Relaxed structures from a DFT study of an ordered monolayer of the thiol C11H24OS (R-SH → RS* + H*, R = 11-hydroxyundecyl, H* on a surface anion) on bare monoclinic HfO2(-111)

They can include metastable forms, forms that only their symmetry keeps from distorting, and reference structures, such as a clean host or a free molecule. Many lattices were held, and may come from another functional. Learned potentials proposed many of the starting structures, and made any amorphous part.

A slab (22 C, 48 H, 12 Hf, 26 O and 2 S atoms), relaxed in rev-vdW-DF2 with the first 12 atoms held:
110
Lattice="6.2653 3.6776 0 -5.6051 3.6776 0 0 0 42" pbc="T T F"
O -3.946 3.174 1
O 4.985 4.093 1.448
O -1.22 4.177 1.553
Hf -2.428 2.306 1.904
O 2.559 4.306 1.949
O 1.771 1.988 2.136
Hf 3.791 2.556 2.16
Hf 0.645 3.773 2.445
Hf -5.026 3.994 2.425
O 0.221 5.776 2.943
O -0.571 2.208 3.154
O -3.358 3.061 3.492
O 3.725 2.883 4.131
O 1.029 3.84 4.503
O 0.235 0.274 4.733
Hf -0.112 5.702 5.037
Hf -0.284 2.248 5.303
O -1.38 4.102 5.26
O -2.227 1.676 5.542
Hf -3.341 3.495 5.49
Hf 2.764 3.786 5.744
O 1.786 1.814 6.068
O 1.623 5.605 6.267
O 4.523 2.942 6.602
O -0.262 2.612 7.348
O -3.024 3.542 7.665
O 2.419 3.666 7.837
Hf 1.466 1.699 8.218
Hf 2.03 5.624 8.483
Hf 4.5 3.212 8.564
O 0.032 5.072 8.641
O -5.348 3.765 8.66
Hf -1.266 3.501 8.916
O -2.207 1.532 9.112
O -2.356 5.382 9.282
O 0.453 2.598 9.865
H 0.956 3.258 10.419
S 1.901 5.224 11.034
H -0.446 5.82 11.126
H 0.622 7.255 11.118
C 0.482 6.248 11.551
H -2.698 2.639 11.689
H 1.705 1.078 11.807
S -1.739 3.656 11.804
H 3.04 2.228 11.853
C -2.939 4.972 12.3
H -0.696 1.108 13.02
H 4.115 3.799 13.011
C 0.367 6.351 13.064
C 5.123 3.874 13.461
H -0.039 5.411 13.477
H 1.379 6.462 13.496
H 0.656 2.579 13.762
H 2.108 3.57 13.791
C -3.093 5.114 13.819
C 1.66 2.654 14.221
H -3.535 4.192 14.238
H -2.092 5.203 14.279
H -1.502 2.514 14.918
H 3.246 5.296 14.884
C 5.007 4.049 14.967
H -0.243 0.398 15.41
C -2.016 1.636 15.353
H 4.514 3.165 15.412
C 1.519 2.819 15.742
H -0.244 4.085 15.705
H 1.277 4.973 15.761
H 1.012 1.931 16.165
H 2.525 2.832 16.204
C 0.762 4.084 16.168
H -3.873 3.115 16.778
C -2.155 1.806 16.86
H -2.328 3.961 16.866
H -1.15 1.787 17.324
C -2.878 3.087 17.263
H 3.576 4.61 17.28
H -1.093 5.568 17.635
C 0.617 4.238 17.688
H 0.457 6.4 17.711
H 0.071 3.368 18.097
C -0.094 5.528 18.112
H 1.621 4.206 18.154
H 0.856 0.872 18.713
H 2.409 1.7 18.806
C -3.043 3.224 18.774
C -3.754 4.506 19.198
H 2.667 6.026 19.159
H -2.047 3.179 19.256
H 3.661 3.353 19.494
C -0.259 5.685 19.626
H 5.21 4.17 19.655
C 4.632 3.302 20.024
H -0.822 4.822 20.029
H 0.732 5.644 20.117
H 1.518 3.121 20.607
H -0.037 2.276 20.745
C -3.906 4.644 20.715
C 1.014 2.273 21.097
H -4.475 3.788 21.121
H 2.774 4.839 21.137
H -2.912 4.607 21.194
C 4.381 3.438 21.527
H -2.038 1.922 21.817
H 3.81 2.566 21.888
C 3.588 4.7 21.881
H 5.333 3.422 22.089
O 1.068 2.572 22.503
H 0.607 1.873 23.004
H 2.38 3.976 23.23
O 3.059 4.684 23.203

A slab (22 C, 48 H, 12 Hf, 26 O and 2 S atoms), relaxed in rev-vdW-DF2 with the first 12 atoms held:
110
Lattice="6.2653 3.6776 0 -5.6051 3.6776 0 0 0 42" pbc="T T F"
O -3.946 3.174 1
O 4.985 4.093 1.448
O -1.22 4.177 1.553
Hf -2.428 2.306 1.904
O 2.559 4.306 1.949
O 1.771 1.988 2.136
Hf 3.791 2.556 2.16
Hf 0.645 3.773 2.445
Hf -5.026 3.994 2.425
O 0.221 5.776 2.943
O -0.571 2.208 3.154
O -3.358 3.061 3.492
O 3.732 2.901 4.13
O 1.037 3.859 4.506
O 0.227 0.272 4.741
Hf -0.108 5.701 5.028
O -1.39 4.1 5.193
Hf -0.292 2.261 5.31
Hf -3.34 3.512 5.489
O -2.223 1.671 5.577
Hf 2.759 3.784 5.755
O 1.769 1.829 6.052
O 1.623 5.616 6.301
O 4.485 2.843 6.609
O -0.236 2.741 7.335
O -2.985 3.601 7.619
O 2.396 3.682 7.842
Hf 1.477 1.743 8.212
Hf 4.527 3.21 8.547
O -5.36 3.799 8.47
Hf 2.058 5.689 8.461
O -2.164 1.489 8.934
Hf -1.293 3.52 8.932
O 0.136 5.12 8.961
O -2.334 5.412 9.295
O 0.375 2.535 9.858
H 0.837 3.024 10.589
S -3.148 2.848 10.817
H 2.149 1.416 11.575
H 0.641 0.494 11.722
C -3.876 4.132 11.902
H 3.393 2.775 12.428
S 1.394 4.154 12.382
H 3.707 4.527 12.375
C 3.109 3.744 12.869
H 0.812 3.155 13.096
H -1.7 2.829 13.313
C -3.592 3.882 13.389
H -1.533 4.583 13.352
H -4.143 2.981 13.717
C -2.116 3.743 13.779
H 1.574 1.05 13.959
H -0.894 0.721 14.319
H -0.43 6.323 14.345
C 3.308 3.755 14.376
H 2.702 2.955 14.841
C 4.774 3.584 14.772
H 2.923 4.707 14.787
H -0.053 2.569 15.305
C -1.904 3.694 15.297
H 0.17 4.32 15.275
H -2.513 2.875 15.727
C -0.444 3.517 15.725
H -2.302 4.624 15.75
H 0.763 0.541 16.295
C 4.96 3.585 16.288
H 1.207 6.146 16.323
H 4.343 2.78 16.732
H 4.558 4.53 16.703
C 0.805 7.092 16.735
H 1.617 2.392 17.25
C -0.237 3.513 17.242
H 1.836 4.142 17.195
H -0.846 2.709 17.698
C 1.226 3.343 17.66
H -0.629 4.459 17.665
H -3.457 2.29 18.325
H -3.229 4.038 18.264
C 0.965 7.098 18.254
H -0.097 0.692 18.658
C -3.856 3.246 18.717
H 0.337 6.299 18.692
H 3.508 3.988 19.12
H 3.285 2.24 19.202
C 1.436 3.364 19.176
H 0.827 2.564 19.64
C 2.897 3.199 19.6
H 1.044 4.315 19.583
C -3.692 3.282 20.237
H -1.622 3.888 20.171
H -1.85 2.149 20.361
H -4.095 4.239 20.624
C -2.241 3.131 20.691
H 1.952 6.17 20.701
H 5.174 3.867 21.036
C 3.106 3.242 21.116
H -0.647 5.787 21.129
C 4.571 3.073 21.516
H 2.743 4.204 21.522
H 2.503 2.454 21.603
H 0.059 3.57 21.815
C -2.061 3.295 22.201
H -2.458 4.279 22.504
C -0.601 3.231 22.636
H -2.651 2.542 22.749
H -0.313 2.2 22.911
O 4.773 3.172 22.926
H -0.732 5.942 23.299
O -0.437 4.114 23.775
H 0.433 3.949 24.182

A slab (22 C, 48 H, 12 Hf, 26 O and 2 S atoms), relaxed in rev-vdW-DF2 with the first 12 atoms held:
110
Lattice="6.2653 3.6776 0 -5.6051 3.6776 0 0 0 42" pbc="T T F"
O -3.946 3.174 1
O 4.985 4.093 1.448
O -1.22 4.177 1.553
Hf -2.428 2.306 1.904
O 2.559 4.306 1.949
O 1.771 1.988 2.136
Hf 3.791 2.556 2.16
Hf 0.645 3.773 2.445
Hf -5.026 3.994 2.425
O 0.221 5.776 2.943
O -0.571 2.208 3.154
O -3.358 3.061 3.492
O 3.73 2.909 4.136
O 1.037 3.844 4.503
O 0.234 0.271 4.738
Hf -0.124 5.705 5.059
O -1.393 4.102 5.215
Hf -0.276 2.253 5.265
Hf -3.346 3.495 5.483
O -2.213 1.679 5.572
Hf 2.782 3.781 5.776
O 1.784 1.826 6.065
O 1.623 5.592 6.282
O 4.493 2.884 6.648
O -0.207 2.73 7.287
O -3.037 3.579 7.616
O 2.431 3.685 7.913
Hf 1.486 1.72 8.205
O 0.226 0.155 8.54
Hf 2.017 5.683 8.494
Hf 4.486 3.237 8.681
O 0.057 5.116 8.742
Hf -1.247 3.513 8.782
O -2.198 1.641 9.048
O -2.376 5.301 9.315
O 0.387 2.62 9.878
H 0.922 3.219 10.446
S 1.785 5.533 11.089
H -2.211 2.688 11.265
H 3.523 4.284 11.329
S 4.746 3.625 11.391
H -3.433 3.945 11.604
C -3.153 2.901 11.81
H 3.011 2.119 12.024
H -0.981 5.039 12.079
C -1.559 5.929 12.371
H -0.955 1.794 13.199
C -2.923 2.67 13.315
H -0.928 3.544 13.344
H 2.876 5.392 13.612
C -1.444 2.641 13.711
C 4.107 2.472 13.884
H -3.454 3.451 13.89
H 3.591 3.415 14.147
H 0.455 5.254 14.062
H 0.476 7.012 14.054
H -2.088 5.343 14.361
C -0.078 6.142 14.452
H 0.681 1.505 15.131
C -1.225 2.524 15.215
H 0.808 3.266 15.152
H -1.771 1.643 15.604
C 0.252 2.416 15.593
H -1.672 3.399 15.728
C -0.009 6.136 15.982
H -4.245 3.198 16.114
H 1.895 5.119 16.089
H 5.119 3.373 16.386
H -0.605 5.29 16.374
C 1.425 6.031 16.507
H 2.53 3.084 17.048
C 0.482 2.383 17.102
H -3.234 5.004 17.074
H -0.093 1.546 17.543
C 1.95 2.257 17.502
H 0.059 3.303 17.552
C 1.548 6.002 18.032
H -2.661 2.997 18.08
H 3.422 4.922 18.105
H 0.94 5.172 18.438
C -3.271 2.181 18.512
H 1.111 6.928 18.456
C 2.152 2.259 19.017
H 4.212 2.917 18.986
H -1.589 4.843 19.047
H 1.738 3.196 19.436
H 1.554 1.441 19.463
C -1.996 5.791 19.451
C -3.112 2.191 20.034
H -1.039 2.8 19.977
H -1.268 1.06 20.145
H -3.52 3.136 20.44
C -1.66 2.038 20.486
H 2.539 5.065 20.482
H 0.255 6.461 20.937
H 0.047 4.7 20.986
C -1.81 5.822 20.97
H 3.421 3.1 21.38
H -2.417 5.027 21.439
C -0.351 5.653 21.389
H 0.653 2.366 21.608
C -1.477 2.181 21.998
H -1.842 3.174 22.312
C -0.019 2.063 22.434
H -2.094 1.442 22.537
H 0.226 1.024 22.721
O -0.171 5.72 22.804
H -0.084 4.803 23.155
O 0.183 2.95 23.564
H 1.047 2.752 23.971

A slab (11 C, 24 H, 12 Hf, 25 O and 1 S atoms), relaxed in rev-vdW-DF2 with the first 12 atoms held:
73
Lattice="6.2653 3.6776 0 -5.6051 3.6776 0 0 0 42" pbc="T T F"
O -3.946 3.174 1
O 4.985 4.093 1.448
O -1.22 4.177 1.553
Hf -2.428 2.306 1.904
O 2.559 4.306 1.949
O 1.771 1.988 2.136
Hf 3.791 2.556 2.16
Hf 0.645 3.773 2.445
Hf -5.026 3.994 2.425
O 0.221 5.776 2.943
O -0.571 2.208 3.154
O -3.358 3.061 3.492
O 3.731 2.903 4.131
O 1.039 3.854 4.504
O 0.23 0.276 4.74
Hf -0.107 5.701 5.03
O -1.389 4.101 5.195
Hf -0.29 2.265 5.31
Hf -3.342 3.509 5.486
O -2.218 1.673 5.578
Hf 2.763 3.786 5.758
O 1.771 1.83 6.059
O 1.628 5.613 6.283
O 4.489 2.849 6.612
O -0.229 2.751 7.339
O -2.988 3.598 7.614
O 2.409 3.682 7.855
Hf 1.48 1.737 8.204
O -5.358 3.807 8.467
Hf 2.06 5.686 8.467
Hf 4.528 3.205 8.558
O -2.13 1.503 8.919
Hf -1.309 3.512 8.924
O 0.13 5.104 8.923
O -2.341 5.393 9.292
O 0.392 2.574 9.896
H 0.907 3.167 10.477
S -3.306 2.718 10.815
H 0.008 6.97 10.896
H 1.205 1.128 11.444
C -4.396 3.781 11.839
H 3.304 3.443 11.861
C 0.45 6.905 11.912
H 0.48 5.825 12.153
H -1.18 1.35 12.612
H 0.929 3.602 12.84
H -3.944 3.806 12.845
C 3.723 3.372 12.886
C 5.136 3.958 12.887
H 3.767 2.291 13.126
H 2.75 5.157 13.604
C 1.359 3.519 13.86
H -1.423 3.701 13.868
H 5.559 3.907 13.909
C 2.781 4.08 13.857
H 1.387 2.434 14.081
H 0.385 5.301 14.62
C -0.981 3.639 14.883
H -3.741 3.789 14.875
H 3.2 4.019 14.882
C 0.433 4.221 14.853
H -0.933 2.559 15.122
H -1.948 5.423 15.63
C -3.317 3.762 15.895
H 0.875 4.163 15.868
C -1.904 4.346 15.879
H -3.292 2.697 16.189
H 1.318 1.906 16.54
O 0.03 0.25 16.67
C 1.341 0.833 16.814
H -1.461 4.289 16.893
H -0.594 0.744 17.232
H -3.921 4.436 17.865

A slab (11 C, 24 H, 12 Hf, 25 O and 1 S atoms), relaxed in rev-vdW-DF2 with the first 12 atoms held:
73
Lattice="6.2653 3.6776 0 -5.6051 3.6776 0 0 0 42" pbc="T T F"
O -3.946 3.174 1
O 4.985 4.093 1.448
O -1.22 4.177 1.553
Hf -2.428 2.306 1.904
O 2.559 4.306 1.949
O 1.771 1.988 2.136
Hf 3.791 2.556 2.16
Hf 0.645 3.773 2.445
Hf -5.026 3.994 2.425
O 0.221 5.776 2.943
O -0.571 2.208 3.154
O -3.358 3.061 3.492
O 3.731 2.902 4.13
O 1.038 3.856 4.505
O 0.229 0.274 4.741
Hf -0.107 5.7 5.029
O -1.39 4.102 5.197
Hf -0.29 2.264 5.31
Hf -3.343 3.509 5.488
O -2.22 1.674 5.58
Hf 2.761 3.786 5.758
O 1.77 1.827 6.059
O 1.626 5.613 6.292
O 4.491 2.852 6.608
O -0.222 2.758 7.331
O -3 3.599 7.619
O 2.403 3.675 7.85
Hf 1.475 1.743 8.211
O -5.353 3.798 8.512
Hf 2.061 5.676 8.477
Hf 4.525 3.195 8.55
O -2.136 1.49 8.909
Hf -1.308 3.525 8.915
O 0.129 5.097 8.902
O -2.341 5.397 9.29
O 0.356 2.566 9.895
H 0.111 1.897 10.561
S -3.192 2.742 10.814
H 5.8 3.503 10.926
H 1.561 1.22 11.58
H 3.501 3.596 11.925
C -4.175 3.849 11.895
C 0.632 7.068 11.941
H 0.614 5.98 12.138
H -0.981 1.512 12.71
C 3.926 3.523 12.947
H -3.73 3.772 12.901
H 1.146 3.752 12.876
C 5.341 4.109 12.948
H 3.978 2.442 13.185
H 2.955 5.302 13.678
C 1.557 3.667 13.903
H -1.233 3.866 13.91
C 2.982 4.223 13.921
H -0.488 0.356 13.962
H 1.58 2.583 14.13
H 0.584 5.455 14.651
C -0.788 3.8 14.923
H -3.552 4.008 14.916
H 3.393 4.151 14.948
C 0.629 4.375 14.89
H -0.744 2.72 15.163
H -1.729 5.592 15.685
C -3.126 3.953 15.933
H 1.067 4.322 15.907
C -1.702 4.512 15.924
H -3.12 2.882 16.208
H 1.545 2.102 16.611
O 0.227 0.467 16.718
C 1.549 1.024 16.868
H -1.261 4.438 16.937
H -0.386 0.963 17.29
H -3.712 4.604 17.916

A slab (11 C, 24 H, 12 Hf, 25 O and 1 S atoms), relaxed in rev-vdW-DF2 with the first 12 atoms held:
73
Lattice="6.2653 3.6776 0 -5.6051 3.6776 0 0 0 42" pbc="T T F"
O -3.946 3.174 1
O 4.985 4.093 1.448
O -1.22 4.177 1.553
Hf -2.428 2.306 1.904
O 2.559 4.306 1.949
O 1.771 1.988 2.136
Hf 3.791 2.556 2.16
Hf 0.645 3.773 2.445
Hf -5.026 3.994 2.425
O 0.221 5.776 2.943
O -0.571 2.208 3.154
O -3.358 3.061 3.492
O 3.73 2.899 4.131
O 1.038 3.856 4.505
O 0.228 0.274 4.741
Hf -0.107 5.7 5.028
O -1.389 4.1 5.199
Hf -0.292 2.263 5.312
Hf -3.343 3.507 5.487
O -2.222 1.671 5.571
Hf 2.76 3.786 5.759
O 1.77 1.827 6.055
O 1.623 5.614 6.294
O 4.492 2.85 6.61
O -0.234 2.737 7.342
O -2.99 3.594 7.615
O 2.398 3.679 7.848
Hf 1.479 1.735 8.199
Hf 4.533 3.201 8.549
O -5.354 3.8 8.495
Hf 2.061 5.684 8.475
O -2.139 1.488 8.899
Hf -1.31 3.508 8.938
O 0.134 5.11 8.965
O -2.338 5.395 9.273
O 0.398 2.564 9.889
H 0.901 3.104 10.528
S -3.195 2.746 10.816
H 0.859 0.878 11.328
H -2.393 5.432 11.638
C -3.982 4.009 11.899
H -0.103 4.897 12.399
C -2.921 4.951 12.48
H -4.493 3.45 12.702
H 2.177 2.085 13.035
H -1.786 3.199 13.053
H 2.279 4.644 13.343
C -1.912 4.243 13.396
C -0.529 4.898 13.425
H -0.616 5.965 13.71
H 0.448 3.104 14.122
H 4.621 4.516 14.309
H -2.314 4.186 14.424
C 0.43 4.182 14.377
C 1.858 4.729 14.366
H 1.837 5.812 14.591
H 2.825 2.944 15.144
H 0.708 0.684 15.209
C 4.211 4.599 15.336
C 2.792 4.029 15.355
H 0.022 4.237 15.406
H -2.088 2.006 15.555
H -0.433 6.5 16.112
C 0.323 0.783 16.241
C 5.163 3.91 16.315
H 2.375 4.112 16.379
H 0.328 1.864 16.471
O -3.014 4.319 17.002
H 1.953 6.346 16.965
C -4.328 3.753 17.184
H 4.771 4.02 17.345
H -2.388 3.845 17.578
H -4.661 3.883 18.233
